Relaxed surfaces of RbAu3Se2 (P-3m1)

Miller indices refer to the conventional cell with roughly a = 6.2 Å, c = 5.3 Å. A slab's termination, or an adsorbate's site, needn't be the most stable one. Unless it was free, the lattice is the bulk crystal's, which may come from another functional.

A (11-20) slab (30 Au, 10 Rb and 20 Se atoms), relaxed in r2SCAN with the first 32 atoms held:
60
Lattice="10.6894 0 0 0 10.7961 0 0 0 31.3288" pbc="T T F"
Rb 0 0 12.579
Se 7.126 1.002 12.579
Au 5.345 2.699 12.579
Se 3.563 4.396 12.579
Rb 0 5.398 12.579
Se 7.126 6.4 12.579
Au 5.345 8.097 12.579
Se 3.563 9.794 12.579
Au 2.672 2.699 14.122
Au 8.017 2.699 14.122
Au 2.672 8.097 14.122
Au 8.017 8.097 14.122
Rb 5.345 0 15.664
Se 1.782 1.002 15.664
Au 0 2.699 15.664
Se 8.908 4.396 15.664
Rb 5.345 5.398 15.664
Se 1.782 6.4 15.664
Au 0 8.097 15.664
Se 8.908 9.794 15.664
Au 2.672 2.699 17.207
Au 8.017 2.699 17.207
Au 2.672 8.097 17.207
Au 8.017 8.097 17.207
Rb 0 0 18.75
Se 7.126 1.002 18.75
Au 5.345 2.699 18.75
Se 3.563 4.396 18.75
Rb 0 5.398 18.75
Se 7.126 6.4 18.75
Au 5.345 8.097 18.75
Se 3.563 9.794 18.75
Se 2.215 2.413 8.407
Se 8.474 8.383 8.407
Se 8.19 3.445 8.473
Au 2.219 4.922 8.483
Au 8.471 5.874 8.483
Se 2.5 7.351 8.473
Au 10.542 2.917 8.616
Au 0.148 7.879 8.616
Rb 5.345 0 9.505
Rb 5.345 5.398 9.642
Au 7.708 2.442 10.636
Au 2.846 3.098 10.642
Au 7.843 7.698 10.642
Au 2.982 8.354 10.636
Au 7.708 2.442 20.693
Au 2.846 3.098 20.687
Au 7.843 7.698 20.687
Au 2.982 8.354 20.693
Rb 5.345 5.398 21.687
Rb 5.345 0 21.823
Au 10.542 2.917 22.713
Au 0.148 7.879 22.713
Au 2.219 4.922 22.846
Au 8.471 5.874 22.846
Se 2.215 2.413 22.922
Se 8.19 3.445 22.856
Se 2.5 7.351 22.856
Se 8.474 8.383 22.922
